Relaxed point defects in Sc3Zr5N8 (R-3m)

Each is one defect in a periodic cell, named by the atoms that it adds and removes. Nearby atoms may have rearranged, and its site needn't be the most stable one. Unless it was free, the lattice is the bulk crystal's, which may come from another functional.

One interstitial H atom (HN32Sc12Zr20), relaxed in r2SCAN with the lattice free:
65
Lattice="6.4398 3.718 -5.2735 0 7.4361 5.2735 6.4398 -3.718 5.2735" pbc="T T T"
N 4.948 2.854 -3.906
Sc 6.457 1.87 -2.648
Sc 4.85 4.653 -2.648
N 6.46 3.727 -1.319
Zr 0.028 0.014 0.002
Zr 6.436 0.014 0.002
Zr 4.844 2.794 -0.012
Zr 8.064 2.788 -0.007
Zr 3.232 5.563 0.002
Zr 6.448 5.586 -0.007
N 1.625 -0.924 1.321
N 4.84 -0.924 1.321
N 0.015 1.865 1.321
N 3.232 1.864 1.309
N 6.45 1.865 1.321
N 9.672 1.855 1.3
N 1.622 4.649 1.321
N 4.842 4.649 1.321
N 8.058 4.65 1.306
N 6.445 7.445 1.3
N 7.956 -0.864 1.367
N 3.232 7.319 1.367
Sc 6.447 -1.848 2.625
Sc 1.622 0.934 2.63
Sc 4.843 0.934 2.63
Sc 8.054 0.935 2.625
Zr 0.016 3.72 2.62
Sc 3.232 3.723 2.63
Zr 6.448 3.72 2.62
Sc 9.672 3.731 2.624
Sc 1.625 6.504 2.625
Sc 4.839 6.504 2.625
Sc 8.069 6.507 2.624
Zr 3.232 9.3 2.626
N 9.672 5.582 3.788
N 3.232 0.007 3.935
N 9.672 0.003 3.92
N 1.624 2.792 3.935
N 4.84 2.792 3.935
N 8.066 2.803 3.948
N 11.278 2.803 3.948
N 6.463 5.58 3.948
N 4.841 8.371 3.92
N 8.069 8.362 3.948
N 6.444 0.009 3.954
N 3.232 5.572 3.954
Zr 4.84 -0.93 5.267
Zr 8.061 -0.924 5.262
Zr 3.232 1.864 5.258
Zr 6.456 1.868 5.267
Zr 1.616 4.653 5.267
Zr 4.848 4.653 5.267
Zr 8.093 4.67 5.272
Zr 11.251 4.67 5.272
Zr 3.232 7.439 5.262
Zr 9.672 7.404 5.272
H 9.672 5.582 5.901
N 4.846 0.932 6.58
N 3.232 3.727 6.58
N 6.459 3.727 6.574
Sc 4.835 2.789 7.898
Zr 3.232 5.586 7.894
N 6.441 1.862 9.221
N 4.835 4.644 9.221
N 8.064 4.653 9.193

One interstitial Li atom (LiN32Sc12Zr20), relaxed in r2SCAN with the lattice free:
65
Lattice="6.4505 3.7242 -5.2821 0 7.4484 5.2821 6.4505 -3.7242 5.2821" pbc="T T T"
Sc 6.452 2.079 -2.706
N 6.452 3.753 -1.338
Zr 1.624 2.785 -0.008
Zr 4.844 2.789 -0.002
Zr 8.059 2.789 -0.002
Zr 11.279 2.785 -0.008
Zr 6.452 5.577 0.001
Zr 6.452 -0.002 0.192
N 1.611 -0.907 1.318
N 11.292 -0.907 1.318
N 3.226 1.861 1.32
N 9.677 1.861 1.32
N 4.815 4.642 1.318
N 8.088 4.642 1.318
N 6.452 7.447 1.329
N 4.841 -0.932 1.364
N 8.062 -0.932 1.364
N 6.452 1.858 1.364
Sc 1.625 0.953 2.633
Sc 11.278 0.953 2.633
Zr 0.001 3.722 2.643
Sc 3.212 3.701 2.633
Zr 6.452 3.723 2.627
Sc 9.691 3.701 2.633
Sc 4.65 6.406 2.576
Sc 8.253 6.406 2.576
Sc 4.829 0.935 2.656
Sc 8.074 0.935 2.656
Li 6.452 7.447 3.203
N 3.22 -0.004 3.944
N 9.683 -0.004 3.944
N 4.838 2.798 3.944
N 8.065 2.798 3.944
N 3.199 5.569 3.944
N 6.452 5.644 3.929
N 9.704 5.569 3.944
N 4.89 8.348 3.929
N 8.013 8.348 3.929
N 6.452 -0.002 3.984
N 1.615 2.791 3.956
N 11.288 2.791 3.956
Zr 6.452 -3.711 5.262
Zr 3.239 1.853 5.262
Zr 6.452 1.873 5.274
Zr 9.664 1.853 5.262
Zr 1.62 4.657 5.283
Zr 4.838 4.659 5.28
Zr 8.065 4.659 5.28
Zr 11.283 4.657 5.283
Zr 3.231 7.443 5.28
Zr 9.672 7.443 5.28
N 6.452 -1.847 6.596
N 4.854 0.921 6.596
N 8.049 0.921 6.596
N 3.248 3.707 6.6
N 6.452 3.722 6.602
N 9.655 3.707 6.6
Sc 4.865 2.789 7.915
Sc 8.038 2.789 7.915
Zr 3.226 5.584 7.909
Sc 6.452 5.573 7.938
Zr 9.677 5.584 7.909
N 6.452 1.862 9.238
N 4.834 4.649 9.226
N 8.069 4.649 9.226

One interstitial Zn atom (N32Sc12ZnZr20), relaxed in r2SCAN with the lattice free:
65
Lattice="6.4766 3.7393 -5.3027 0 7.4785 5.3027 6.4766 -3.7393 5.3027" pbc="T T T"
Sc 6.478 2.238 -2.747
N 6.478 3.804 -1.346
N 4.859 6.542 -1.326
Zr 1.627 2.799 -0.007
Zr 4.863 2.808 0.004
Zr 8.092 2.808 0.004
Zr 11.328 2.799 -0.007
Zr 6.478 5.583 -0.006
Zr 6.478 -0.002 0.309
N 1.622 -0.889 1.318
N 11.334 -0.889 1.318
N 3.239 1.868 1.321
N 9.716 1.868 1.321
N 4.818 4.647 1.318
N 8.138 4.647 1.318
N 6.478 7.477 1.268
N 4.863 -0.934 1.393
N 8.092 -0.934 1.393
N 6.478 1.862 1.393
Sc 1.643 0.977 2.637
Sc 11.312 0.977 2.637
Sc 3.213 3.696 2.637
Zr 6.478 3.729 2.629
Sc 9.743 3.696 2.637
Sc 4.538 6.357 2.556
Sc 8.417 6.357 2.556
Sc 6.478 -1.89 2.685
Sc 4.843 0.942 2.685
Sc 8.113 0.942 2.685
Zn 6.478 7.477 3.192
N 3.233 -0.008 3.958
N 6.478 -0.002 4.009
N 9.722 -0.008 3.958
N 1.619 2.803 3.977
N 4.861 2.811 3.958
N 8.094 2.811 3.958
N 0.001 5.606 3.977
N 3.182 5.574 3.957
N 6.478 5.626 3.958
N 9.774 5.574 3.957
N 4.875 8.402 3.958
N 8.08 8.402 3.958
Zr 6.478 -3.71 5.274
Zr 3.266 1.852 5.274
Zr 6.478 1.876 5.296
Zr 9.689 1.852 5.274
Zr 1.641 4.684 5.296
Zr 4.851 4.674 5.307
Zr 8.104 4.674 5.307
Zr 11.314 4.684 5.296
Zr 3.237 7.47 5.307
Zr 9.718 7.47 5.307
N 6.478 -1.845 6.619
N 4.882 0.92 6.619
N 8.074 0.92 6.619
N 3.282 3.715 6.621
N 6.478 3.738 6.624
N 9.674 3.715 6.621
Zr 6.478 -0.002 7.948
Sc 4.908 2.8 7.94
Sc 8.047 2.8 7.94
Zr 3.246 5.611 7.932
Zr 9.709 5.611 7.932
N 4.85 4.67 9.261
N 8.106 4.67 9.261

One interstitial F atom (FN32Sc12Zr20), relaxed in r2SCAN with the lattice free:
65
Lattice="6.4652 3.7327 -5.2938 0 7.4654 5.2938 6.4652 -3.7327 5.2938" pbc="T T T"
N 4.877 2.806 -3.952
N 8.055 2.806 -3.952
Sc 6.466 1.956 -2.673
N 6.466 3.733 -1.362
N 4.64 1.052 -1.228
N 8.292 1.052 -1.228
Zr 3.219 -0.003 0.005
Zr 9.713 -0.003 0.005
Zr 4.844 2.811 0.005
Zr 8.089 2.811 0.005
Zr 6.466 5.591 -0.025
Zr 6.466 -0.002 0.059
N 6.466 7.464 1.002
N 4.885 -0.915 1.336
N 8.048 -0.915 1.336
N 6.466 1.825 1.336
N 0.001 1.864 1.323
N 3.223 1.871 1.32
N 9.71 1.871 1.32
N 1.618 4.664 1.323
N 4.829 4.683 1.342
N 8.103 4.683 1.342
N 3.24 7.436 1.342
N 9.692 7.436 1.342
Zr 3.245 -1.862 2.643
Zr 9.687 -1.862 2.643
Sc 1.622 0.939 2.642
Sc 4.849 0.932 2.648
Sc 8.084 0.932 2.648
Sc 11.31 0.939 2.642
Sc 3.23 3.723 2.642
Zr 6.466 3.718 2.643
Sc 9.703 3.723 2.642
Sc 4.77 6.484 2.621
Sc 8.162 6.484 2.621
F 6.466 7.464 3.229
N 1.621 2.796 3.941
N 11.312 2.796 3.941
N 3.232 5.596 3.932
N 9.701 5.596 3.932
N 4.859 -2.791 3.962
N 8.074 -2.791 3.962
N 3.247 0.001 3.962
N 6.466 -0.002 3.974
N 9.686 0.001 3.962
N 4.854 2.785 3.962
N 8.078 2.785 3.962
N 6.466 5.355 4.066
Zr 4.855 -0.932 5.29
Zr 8.078 -0.932 5.29
Zr 3.237 1.862 5.284
Zr 6.466 1.859 5.29
Zr 9.695 1.862 5.284
Zr 1.623 4.667 5.268
Zr 4.842 4.652 5.298
Zr 8.091 4.652 5.298
Zr 11.309 4.667 5.268
N 4.849 0.932 6.617
N 6.466 3.718 6.614
Zr 6.466 -0.002 7.919
Sc 4.859 2.798 7.935
Sc 8.074 2.798 7.935
Sc 6.466 5.596 7.942
N 6.466 1.868 9.235
Zr 6.466 3.735 10.577

One interstitial O atom (N32OSc12Zr20), relaxed in r2SCAN with the lattice free:
65
Lattice="6.4655 3.7352 -5.2918 0 7.4694 5.291 6.4655 -3.7352 5.2918" pbc="T T T"
Sc 6.466 1.864 -2.596
N 6.466 3.708 -1.329
Zr 3.254 0.012 -0.001
Zr 9.679 0.012 -0.001
Zr 4.845 2.802 -0.006
Zr 8.088 2.802 -0.006
Zr 6.466 5.591 0.002
O 6.466 9.334 0.714
N 4.865 -0.933 1.33
N 8.068 -0.933 1.33
N 3.254 1.88 1.327
N 6.466 1.858 1.323
N 9.679 1.88 1.327
N 4.841 4.648 1.328
N 8.092 4.648 1.328
N 1.625 4.669 1.314
N 1.873 -0.774 1.413
N 11.059 -0.774 1.413
N 6.466 7.157 1.417
Sc 1.647 0.945 2.646
Sc 4.86 0.935 2.643
Sc 8.073 0.935 2.643
Sc 11.286 0.945 2.646
Sc 3.236 3.73 2.631
Zr 6.466 3.716 2.64
Sc 9.697 3.73 2.631
Sc 4.86 6.51 2.639
Sc 8.073 6.51 2.639
Zr 3.247 -1.848 2.651
Zr 9.686 -1.848 2.651
N 4.867 8.413 3.945
N 8.066 8.413 3.945
N 3.249 0.014 3.962
N 6.466 -0.008 3.952
N 9.683 0.014 3.962
N 1.633 2.814 3.961
N 4.843 2.798 3.952
N 8.089 2.798 3.952
N 11.3 2.814 3.961
N 3.232 5.573 3.977
N 6.466 5.578 3.973
N 9.701 5.573 3.977
Zr 6.466 -3.716 5.271
Zr 4.847 -0.931 5.287
Zr 8.086 -0.931 5.287
Zr 3.243 1.849 5.285
Zr 9.69 1.849 5.285
Zr 6.466 1.853 5.275
Zr 1.625 4.656 5.273
Zr 4.856 4.668 5.285
Zr 8.077 4.668 5.285
Zr 11.308 4.656 5.273
Zr 6.466 7.468 5.284
N 6.466 -1.893 6.589
N 4.842 0.933 6.606
N 3.228 3.744 6.583
N 6.466 3.74 6.578
N 9.705 3.744 6.583
Zr 6.466 0.014 7.91
Sc 4.857 2.793 7.91
Sc 8.076 2.793 7.91
Sc 6.466 5.604 7.93
N 6.466 1.882 8.972
N 4.878 4.662 9.258
N 8.055 4.662 9.258

One interstitial Cl atom (ClN32Sc12Zr20), relaxed in r2SCAN with the lattice free:
65
Lattice="6.4963 3.7506 -5.3235 0 7.5013 5.3235 6.4963 -3.7506 5.3235" pbc="T T T"
N 4.878 2.82 -3.949
N 8.123 2.82 -3.949
Zr 3.268 1.885 -2.618
Zr 9.733 1.885 -2.618
Zr 6.5 7.52 -2.627
Sc 6.5 2.129 -2.473
N 4.868 0.962 -1.275
N 8.133 0.962 -1.275
N 6.5 3.821 -1.277
N 6.5 7.52 -0.613
Zr 0.004 0.023 0.021
Zr 6.5 0.019 0.022
Zr 1.626 2.833 0.022
Zr 3.248 5.643 0.021
Zr 6.5 5.561 -0.044
Zr 3.248 0.047 0.057
Zr 9.752 0.047 0.057
Zr 4.85 2.821 0.057
Zr 8.151 2.821 0.057
N 4.877 -0.918 1.377
N 8.124 -0.918 1.377
N 0.004 1.924 1.361
N 3.27 1.884 1.362
N 6.5 1.893 1.377
N 9.73 1.884 1.362
N 1.602 4.692 1.361
N 4.886 4.715 1.374
N 8.115 4.715 1.374
N 3.263 7.525 1.374
N 9.737 7.525 1.374
Cl 6.5 7.52 1.776
Sc 6.5 -1.831 2.697
Sc 4.898 0.944 2.697
Sc 8.103 0.944 2.697
Sc 1.684 0.972 2.676
Sc 11.317 0.972 2.676
Sc 3.267 3.714 2.676
Sc 9.734 3.714 2.676
Zr 6.5 3.788 2.706
Sc 4.673 6.465 2.851
Sc 8.328 6.465 2.851
N 1.895 2.678 3.906
N 11.106 2.678 3.906
N 4.88 -2.761 4.02
N 8.121 -2.761 4.02
N 3.282 0.006 4.02
N 6.5 0.019 4.032
N 9.719 0.006 4.02
N 4.903 2.813 4.02
N 8.098 2.813 4.02
N 3.208 5.619 4.047
N 6.5 5.635 4.048
N 9.793 5.619 4.047
Zr 4.878 -0.918 5.346
Zr 3.256 1.892 5.345
Zr 6.5 1.892 5.346
Zr 1.701 4.749 5.279
Zr 11.3 4.749 5.279
Zr 4.899 4.69 5.381
Zr 8.102 4.69 5.381
N 4.902 0.942 6.685
N 6.5 3.79 6.686
Sc 4.917 2.873 7.999
Sc 8.084 2.873 7.999
N 6.5 2.202 9.23

One interstitial P atom (N32PSc12Zr20), relaxed in r2SCAN with the lattice free:
65
Lattice="6.4823 3.7426 -5.3332 -0.0254 7.5001 5.3127 6.4826 -3.772 5.3127" pbc="T T T"
Sc 6.363 2.029 -2.631
N 6.433 3.726 -1.363
N 9.675 3.671 -1.4
N 4.81 0.948 -1.323
N 8.109 0.922 -1.059
Zr 6.417 5.547 -0.092
Zr 4.814 2.8 -0.012
Zr 8.075 2.789 -0.005
N 1.597 -0.691 1.226
N 11.293 -0.915 1.308
N 6.434 1.827 1.314
N 9.686 1.832 1.296
N 12.918 1.842 1.274
N 3.204 1.857 1.282
N 4.782 4.618 1.315
N 8.11 4.598 1.308
N 11.31 4.626 1.274
P 6.423 7.463 1.374
N 7.796 8.256 1.907
Sc 1.595 0.949 2.615
Sc 4.823 0.88 2.634
Sc 8.051 0.888 2.634
Sc 11.288 0.93 2.612
Sc 3.205 3.697 2.591
Zr 6.433 3.697 2.626
Sc 9.706 3.671 2.612
Zr 9.543 9.264 2.557
Sc 8.17 6.356 2.682
Sc 4.696 6.466 2.669
N 6.434 -0.045 3.923
N 9.682 -0.041 3.944
N 1.611 2.789 3.9
N 4.825 2.768 3.939
N 8.061 2.766 3.944
N 11.283 2.754 3.881
N 3.191 5.597 3.939
N 9.674 5.569 3.95
N 11.248 8.404 3.912
N 6.457 5.552 3.989
Zr 11.243 4.644 5.221
Zr 1.635 4.699 5.159
Zr 4.824 -0.975 5.26
Zr 8.037 -0.961 5.263
Zr 3.224 1.848 5.28
Zr 6.443 1.801 5.263
Zr 9.685 1.832 5.285
Zr 4.84 4.635 5.286
Zr 8.062 4.629 5.301
Zr 3.182 7.507 5.286
Zr 6.438 7.472 5.289
Zr 9.683 7.459 5.308
N 3.431 3.589 6.538
N 8.066 0.897 6.608
N 6.441 3.706 6.594
N 9.621 3.693 6.627
N 4.775 6.512 6.616
N 8.03 6.519 6.627
Zr 6.44 -0.042 7.917
Sc 4.85 2.767 7.928
Sc 8.035 2.787 7.904
Sc 6.404 5.597 7.947
Zr 9.649 5.583 7.939
N 6.452 1.861 9.213
N 8.04 4.655 9.252
Zr 6.443 3.728 10.593

One interstitial B atom (BN32Sc12Zr20), relaxed in r2SCAN with the lattice free:
65
Lattice="6.4565 3.7685 -5.2968 0.0354 7.4758 5.2968 6.4547 -3.7267 5.3243" pbc="T T T"
Sc 4.875 4.699 -2.672
Sc 6.594 2.006 -2.608
N 3.285 3.687 -1.367
N 8.108 0.964 -1.285
N 6.496 3.753 -1.32
N 4.835 0.948 -1.051
Zr 1.664 2.778 -0.05
Zr 4.88 2.821 0.018
Zr 8.109 2.828 0.016
Zr 3.283 5.615 -0.022
Zr 6.508 5.617 -0.012
Zr 9.687 5.643 0.009
N 1.658 -0.889 1.335
N 11.311 -0.691 1.266
N 0.047 1.863 1.287
N 3.264 1.855 1.328
N 6.503 1.854 1.343
N 9.719 1.886 1.307
N 1.648 4.637 1.287
N 4.836 4.617 1.335
N 8.135 4.655 1.342
B 6.428 7.524 1.377
N 5.281 8.186 1.903
Sc 1.66 0.945 2.641
Zr 0.049 3.711 2.646
Sc 3.249 3.698 2.641
Zr 6.508 3.734 2.634
Sc 9.716 3.735 2.624
Sc 1.641 6.513 2.625
Zr 3.501 9.214 2.551
Sc 4.887 0.917 2.659
Sc 8.117 0.903 2.656
Sc 4.833 6.37 2.689
Sc 8.155 6.527 2.658
N 1.668 2.776 3.92
N 11.306 2.804 3.915
N 9.72 5.623 3.947
N 1.723 8.396 3.929
N 3.269 -0.013 3.97
N 6.505 -0.017 3.954
N 4.884 2.784 3.97
N 8.109 2.787 3.965
N 3.271 5.582 3.977
N 6.492 5.58 4.012
Zr 11.329 4.695 5.189
Zr 4.898 -0.939 5.283
Zr 6.5 1.836 5.283
Zr 1.663 4.64 5.284
Zr 4.879 4.648 5.313
Zr 8.104 4.665 5.289
Zr 0.052 7.434 5.275
Zr 3.271 7.447 5.314
Zr 6.5 7.482 5.309
Zr 9.742 7.502 5.289
N 4.885 0.918 6.614
N 9.527 3.634 6.562
N 3.309 3.712 6.639
N 6.499 3.724 6.604
N 4.919 6.526 6.639
N 8.178 6.514 6.626
Sc 4.897 2.803 7.921
Zr 3.293 5.581 7.93
Sc 6.55 5.603 7.952
N 6.498 1.891 9.212
N 4.915 4.668 9.261

One interstitial C atom (CN32Sc12Zr20), relaxed in r2SCAN with the lattice free:
65
Lattice="6.4848 3.7479 -5.2558 0 7.4954 5.2553 6.4848 -3.748 5.2558" pbc="T T T"
N 6.501 3.763 -1.362
N 5.055 1.06 -1.27
Zr 8.125 2.821 -0.056
Zr 6.5 5.615 -0.055
Zr 4.875 2.833 -0.033
N 3.242 1.854 1.214
N 8.094 -0.892 1.284
N 11.359 -0.892 1.284
N 6.489 1.881 1.266
N 9.726 1.885 1.278
N 4.891 4.668 1.282
N 8.112 4.687 1.278
N 6.53 7.484 1.275
C 3.242 7.475 1.361
Zr 9.726 -1.74 2.559
Sc 1.638 0.933 2.557
Sc 4.845 0.933 2.557
Sc 8.096 0.969 2.589
Sc 11.357 0.969 2.589
Sc 3.242 3.741 2.605
Zr 6.506 3.734 2.6
Sc 9.726 3.749 2.594
Zr 12.947 3.734 2.6
Sc 5.011 6.501 2.552
Sc 8.135 6.555 2.595
Sc 11.318 6.555 2.595
Sc 6.49 9.384 2.601
N 3.242 7.445 2.761
N 3.242 0.014 3.864
N 6.467 0.015 3.894
N 9.726 0.029 3.897
N 1.625 2.788 3.881
N 4.859 2.788 3.881
N 8.102 2.803 3.892
N 11.351 2.803 3.892
N 6.506 5.62 3.897
N 9.726 5.639 3.892
N 8.117 8.449 3.88
N 7.913 -2.688 3.986
N 3.242 5.377 4.024
Zr 3.242 7.491 4.963
Zr 4.843 -0.927 5.199
Zr 8.093 -0.915 5.222
Zr 3.242 1.861 5.203
Zr 6.468 1.867 5.201
Zr 9.726 1.907 5.205
Zr 1.603 4.668 5.22
Zr 4.881 4.668 5.22
Zr 8.132 4.675 5.216
Zr 11.321 4.675 5.216
Zr 6.513 7.501 5.215
Zr 9.726 7.518 5.203
N 6.479 -1.867 6.522
N 4.856 0.939 6.534
N 8.078 0.92 6.538
N 3.242 3.738 6.528
N 6.438 3.736 6.531
N 1.648 6.581 6.476
N 4.836 6.581 6.476
Sc 7.957 2.753 7.808
Zr 3.242 5.639 7.817
Sc 6.479 5.636 7.857
N 4.851 4.701 9.136
N 6.462 1.872 9.153
Zr 6.455 3.753 10.47

One interstitial S atom (N32SSc12Zr20), relaxed in r2SCAN with the lattice free:
65
Lattice="6.4996 3.7496 -5.321 -0.0025 7.5036 5.321 6.5009 -3.7533 5.3201" pbc="T T T"
Zr 9.74 1.908 -2.635
Sc 6.469 2.088 -2.537
N 4.797 0.988 -1.281
N 8.097 0.964 -1.318
N 6.457 3.806 -1.295
N 9.729 3.781 -1.318
Zr 6.471 0.022 -0.002
Zr 9.716 0.033 0.014
Zr 12.94 0.02 0.014
Zr 3.206 0.055 0.027
Zr 4.809 2.832 0.027
Zr 8.115 2.812 0.041
Zr 6.494 5.6 -0.044
N 8.134 6.563 0.684
N 1.601 -0.899 1.324
N 4.855 -0.897 1.343
N 8.072 -0.903 1.345
N 3.222 1.897 1.315
N 6.459 1.881 1.343
N 9.72 1.883 1.34
N 12.959 1.888 1.325
N 4.833 4.699 1.324
N 11.33 4.719 1.312
N 11.33 -0.866 1.364
N 8.086 4.386 1.457
S 6.256 7.648 1.495
Zr 9.716 -1.852 2.637
Sc 1.606 0.999 2.626
Sc 11.316 0.98 2.649
Sc 3.192 3.746 2.626
Zr 12.967 3.774 2.645
Sc 6.481 -1.832 2.68
Sc 8.081 0.939 2.68
Sc 4.859 0.952 2.67
Sc 9.704 3.729 2.661
Zr 6.469 3.751 2.686
Sc 8.164 6.546 2.714
Sc 4.678 6.494 2.784
N 1.585 2.842 3.667
N 4.865 -2.772 4.001
N 8.09 -2.795 3.992
N 6.457 0.03 3.977
N 9.72 0.028 3.992
N 4.841 2.824 4.003
N 8.088 2.809 4.001
N 11.336 2.822 3.977
N 3.185 5.645 4.027
N 6.465 5.645 4.003
N 9.688 5.667 3.952
Zr 11.202 4.792 5.222
Zr 4.866 -0.918 5.322
Zr 8.073 -0.903 5.301
Zr 3.251 1.881 5.304
Zr 6.483 1.881 5.322
Zr 9.705 1.924 5.335
Zr 1.649 4.716 5.277
Zr 8.081 4.709 5.336
Zr 4.874 4.706 5.362
N 8.096 0.973 6.646
N 6.48 3.781 6.661
N 9.666 3.761 6.685
N 3.496 3.944 6.778
Sc 4.875 2.872 7.982
Sc 8.06 2.85 7.97
N 6.476 1.912 9.298
